Relaxed structures: Pnma BiCuS2(001) on P-3m1 CaCd2P2(0001)

2 cells of BiCuS2(001) on 3 of CaCd2P2(0001), with [110] along [1-100]; the film is strained by +3.8% and −4.8% in the plane and +1.5% along its normal. The learned potential PET-MAD placed the film on the substrate, for up to three pairs of terminations. DFT then relaxed up to 6 Å on each side of the interface, with the rest of the substrate held and the rest of the film rigid, and the same atoms of each slab alone.

The interface (16 Bi, 12 Ca, 24 Cd, 16 Cu, 24 P and 32 S atoms), relaxed in r2SCAN+rVV10:
124
Lattice="0 7.4086 0 -6.4161 -3.7043 0 0 0 69.12" pbc="T T F"
Cd -4.28 -2.467 6.977
Cd -2.141 1.237 6.977
Cd -0.003 4.941 6.977
P -2.143 -1.233 7.516
P -4.281 2.471 7.516
P -0.004 2.471 7.516
Ca -4.277 0.002 9.3
Ca 0 0.002 9.3
Ca -2.138 3.706 9.3
P -4.277 -2.469 10.958
P -2.139 1.235 10.958
P 0 4.94 10.958
Cd -2.139 -1.235 11.795
Cd -4.277 2.469 11.795
Cd 0 2.47 11.795
Cd -4.277 -2.47 13.726
Cd -2.139 1.235 13.726
Cd 0 4.939 13.726
P -2.139 -1.235 14.586
P -4.277 2.469 14.586
P 0 2.47 14.586
Ca -4.277 0 16.266
Ca 0 0 16.266
Ca -2.139 3.704 16.266
P -4.277 -2.47 17.946
P -2.139 1.235 17.946
P 0 4.939 17.946
Cd -2.139 -1.235 18.806
Cd -4.277 2.469 18.806
Cd 0 2.47 18.806
Cd -4.277 -2.47 20.737
Cd -2.139 1.235 20.737
Cd 0 4.939 20.737
P -2.139 -1.235 21.597
P -4.277 2.469 21.597
P 0 2.47 21.597
Ca -4.277 0 23.277
Ca 0 0 23.277
Ca -2.139 3.704 23.277
P -4.277 -2.47 24.957
P -2.139 1.235 24.957
P 0 4.939 24.957
Cd -2.139 -1.235 25.817
Cd -4.277 2.469 25.817
Cd 0 2.47 25.817
Cd -4.277 -2.47 27.748
Cd -2.139 1.235 27.748
Cd 0 4.939 27.748
P -6.409 -1.239 28.573
P -4.276 2.472 28.59
P -2.144 6.168 28.595
Ca -4.281 -0.018 30.276
Ca 0 0.014 30.27
Ca -2.115 3.68 30.264
P -6.41 1.21 31.812
P -2.103 1.232 31.852
P -4.308 -2.458 32.302
Cd -4.277 2.367 32.633
Cd -2.059 6.197 32.734
Cd -0.147 2.593 32.834
Cu -5.151 -2.897 34.394
S -0.411 6.65 34.949
S -3.62 0.994 35.017
Cu -2.486 2.857 35.53
S -0.289 2.682 35.685
S -3.669 4.648 36.165
Bi -5.705 1.179 36.565
Bi -2.36 -0.565 36.779
Bi -5.742 -2.663 38.397
Bi -2.561 2.876 38.511
S -4.51 -0.48 38.973
S -1.285 5.061 39.005
Cu -2.477 -0.709 40.088
Cu -5.685 1.143 40.088
S -1.345 1.281 40.203
S -4.553 3.133 40.203
S -2.95 -1.497 42.176
S -6.158 0.355 42.176
Cu -0.876 2.07 42.29
Cu -4.084 3.922 42.29
S -6.094 -3.261 43.407
S -2.886 2.295 43.407
Bi -4.171 0.101 43.927
Bi -0.963 5.657 43.927
Bi -0.852 2.087 45.75
Bi -4.06 3.939 45.75
S -2.141 -0.103 46.275
S -5.349 1.749 46.275
Cu -4.152 0.12 47.39
Cu -0.944 5.676 47.39
S -5.285 -1.868 47.5
S -2.077 3.689 47.5
S -3.684 0.915 49.475
S -0.476 6.471 49.475
Cu -5.753 -2.656 49.588
Cu -2.545 2.9 49.588
S -0.534 2.678 50.703
S -3.742 4.53 50.703
Bi -2.46 -0.685 51.224
Bi -5.668 1.167 51.224
Bi -5.778 -2.675 53.048
Bi -2.57 2.881 53.048
S -4.488 -0.484 53.569
S -1.28 5.072 53.569
Cu -2.477 -0.709 54.684
Cu -5.685 1.143 54.684
S -1.345 1.281 54.799
S -4.553 3.133 54.799
S -2.95 -1.497 56.772
S -6.158 0.355 56.772
Cu -0.876 2.07 56.887
Cu -4.084 3.922 56.887
S -6.077 -3.228 58.009
S -2.869 2.328 58.009
Bi -4.145 0.142 58.484
Bi -0.937 5.698 58.484
Bi -0.841 2.139 60.455
Bi -4.049 3.991 60.455
S -2.111 -0.053 61.011
S -5.319 1.8 61.011
Cu -4.278 -0.097 61.512
Cu -1.07 5.46 61.512
S -5.316 -1.909 62.199
S -2.108 3.648 62.199

The strained slab of Pnma BiCuS2(001) alone (16 Bi, 16 Cu and 32 S atoms), relaxed in r2SCAN+rVV10:
64
Lattice="0 7.4086 0 -6.4161 -3.7043 0 0 0 40.96" pbc="T T F"
S -3.711 0.831 6.782
S -0.503 6.386 6.782
Cu -5.869 -2.901 7.426
Cu -2.661 2.656 7.428
S -0.507 2.681 7.954
S -3.716 4.533 7.955
Bi -2.446 -0.683 8.515
Bi -5.654 1.169 8.515
Bi -5.751 -2.689 10.483
Bi -2.543 2.867 10.483
S -4.479 -0.507 10.945
S -1.271 5.05 10.945
Cu -2.478 -0.754 12.08
Cu -5.686 1.098 12.08
S -1.346 1.236 12.194
S -4.554 3.088 12.194
S -2.95 -1.542 14.168
S -6.159 0.31 14.168
Cu -0.877 2.025 14.282
Cu -4.085 3.877 14.282
S -6.095 -3.306 15.399
S -2.886 2.25 15.399
Bi -4.172 0.056 15.919
Bi -0.964 5.612 15.919
Bi -0.853 2.042 17.742
Bi -4.061 3.894 17.742
S -2.141 -0.148 18.267
S -5.349 1.704 18.267
Cu -4.152 0.075 19.382
Cu -0.944 5.631 19.382
S -5.286 -1.913 19.492
S -2.078 3.644 19.492
S -3.684 0.87 21.467
S -0.476 6.426 21.467
Cu -5.754 -2.701 21.58
Cu -2.546 2.855 21.58
S -0.535 2.633 22.695
S -3.743 4.485 22.695
Bi -2.461 -0.73 23.216
Bi -5.669 1.122 23.216
Bi -5.779 -2.72 25.039
Bi -2.571 2.837 25.039
S -4.489 -0.529 25.561
S -1.28 5.027 25.561
Cu -2.478 -0.754 26.676
Cu -5.686 1.098 26.676
S -1.346 1.236 26.791
S -4.554 3.088 26.791
S -2.95 -1.542 28.764
S -6.159 0.31 28.764
Cu -0.877 2.025 28.878
Cu -4.085 3.877 28.878
S -6.078 -3.273 30.001
S -2.87 2.283 30.001
Bi -4.146 0.097 30.475
Bi -0.938 5.654 30.475
Bi -0.842 2.094 32.447
Bi -4.05 3.946 32.447
S -2.112 -0.098 33.003
S -5.32 1.755 33.003
Cu -4.279 -0.142 33.504
Cu -1.071 5.415 33.504
S -5.317 -1.954 34.191
S -2.109 3.603 34.191
